Relaxed structures from a DFT study of N on O's site next to interstitial Cu in SiO2 (P3221)

They can include metastable forms, forms that only their symmetry keeps from distorting, and reference structures, such as a clean host or a free molecule. Many lattices were held, and may come from another functional. Learned potentials proposed many of the starting structures, and made any amorphous part.

A supercell with the defect (1 Cu, 1 N, 95 O and 48 Si atoms, charge -1, net moment 1 μB), relaxed in HSE06:
145
Lattice="-12.2981 4.2602 0 -2.4596 -12.7805 0 7.3788 4.2602 10.8321" pbc="T T T"
Si -6.067 -10.556 0.01
Si -8.531 -6.261 0.006
Si -6.094 -1.991 0.011
Si -8.545 2.302 0.003
Si -13.62 -6.34 0.093
O -2.166 -5.972 0.647
O -12.022 2.463 0.613
O -4.644 -10.399 0.73
O -7.099 -6.091 0.716
O -12.15 -5.986 0.678
O -4.647 -1.755 0.673
O -9.569 -1.654 0.717
O -7.099 2.546 0.664
O -4.603 -6.788 1.133
O -9.632 -6.742 1.084
O -12.011 -2.525 1.099
O -4.662 1.721 1.122
O -7.112 -2.48 1.159
O -2.187 -2.478 1.167
O -9.549 1.792 1.158
O -2.187 -11.29 1.287
Si -6.04 -6.579 1.816
Si -11.069 -6.491 1.758
Si -1.152 -6.513 1.771
Si -3.642 -2.273 1.824
Si -8.553 -2.225 1.83
Si -11.015 2.009 1.782
Si -6.09 2.001 1.798
Si -3.626 -10.874 1.885
O -11.567 -7.879 2.406
O -1.695 -7.87 2.435
O -4.147 -3.672 2.44
O -9.077 -3.619 2.439
O -11.48 0.617 2.437
O -6.625 0.624 2.434
O -6.525 -7.969 2.47
O -1.733 0.582 2.595
O -10.943 -5.39 2.934
O -1.038 -5.409 2.943
O 1.301 -1.113 2.922
O -3.502 -9.691 2.981
O -5.972 -5.469 2.983
O -3.597 -1.187 3.012
O -8.458 -1.141 3.02
O -5.978 3.104 2.969
Si -7.491 -8.551 3.622
Si -2.598 -8.513 3.599
Si -10.001 -4.265 3.591
Si -5.068 -4.298 3.611
Si -0.118 -4.265 3.593
Si -7.5 -0.002 3.637
Si -10.06 4.292 3.552
Si -2.684 -0.064 3.715
O -8.413 -7.387 4.242
O -6.041 -3.178 4.231
O -1.056 -3.123 4.217
O 1.327 1.173 4.227
O -3.552 -7.409 4.284
O -10.928 -3.131 4.255
O -8.403 1.148 4.304
O -3.633 1.07 4.346
O -1.612 -9.09 4.74
O -9.062 -4.906 4.735
O -6.521 -0.652 4.735
O -9.128 3.658 4.692
O -4.123 -4.902 4.769
O 0.809 -4.881 4.759
O -4.111 3.609 4.788
O -1.773 -0.7 4.88
Si -8.525 -6.268 5.399
Si -3.626 -6.278 5.437
Si 1.321 -6.263 5.408
Si -6.045 -2.048 5.392
Si -8.544 2.335 5.387
Si 1.322 2.298 5.383
Si -1.191 -2.089 5.453
Si -3.666 2.222 5.474
O -4.567 -1.883 5.983
O -9.524 -1.773 6.045
O 2.79 2.482 6.015
O -7.102 2.77 5.97
O -7.086 -5.998 6.068
O -2.174 -6.038 6.088
O 0.258 -1.799 6.091
O -2.211 2.426 6.122
O 2.753 -2.412 6.547
O -4.646 -6.761 6.592
O 0.305 -6.749 6.562
O -2.165 -2.721 6.56
O -7.07 -2.5 6.553
O -4.732 1.807 6.604
O 0.318 1.858 6.555
O -7.071 6.007 6.555
Si -6.103 -6.519 7.239
Si -1.136 -6.501 7.231
Si -3.595 -2.319 7.232
Si -8.515 -2.242 7.222
Si 1.311 -2.241 7.229
Si -1.125 2.023 7.244
Si 3.773 1.999 7.199
Si -6.223 2.104 7.156
O -6.992 0.76 7.563
O -4.225 -3.699 7.831
O -9.038 -3.645 7.839
O -4.195 4.874 7.847
O -1.632 -7.876 7.901
O 0.858 -3.633 7.9
O -1.471 0.633 7.94
O 3.241 0.637 7.87
O 3.84 3.133 8.343
O -6.048 -5.439 8.434
O -1.035 -5.38 8.381
O 3.824 -5.411 8.386
N -3.488 -1.142 8.372
O 1.363 -1.11 8.378
O -6.082 3.126 8.4
O -1.089 3.193 8.357
Cu -5.203 -0.366 8.603
Si 2.321 -8.513 8.996
Si -5.124 -4.254 9.036
Si -0.093 -4.254 9.045
Si -7.449 -0.041 9.043
Si -2.484 -0.024 9.025
Si 2.309 0.012 9.033
Si -5.118 4.253 9.02
Si -0.14 4.296 9.036
O 1.383 -7.381 9.649
O 3.893 -3.092 9.632
O -6.08 -3.142 9.708
O -1.038 -3.122 9.683
O -3.37 1.197 9.668
O 1.382 1.161 9.678
O -6.056 5.389 9.669
O -1.068 5.443 9.678
O 0.823 -4.896 10.212
O -4.162 -4.848 10.195
O -1.542 -0.573 10.233
O 3.226 -0.62 10.194
O -4.164 3.643 10.168
O 5.687 3.633 10.171
O 0.769 3.651 10.2
O 5.208 -5.036 10.541
Si 3.779 -2.015 10.8
Si -3.591 2.285 10.822
Si 6.189 2.252 10.822
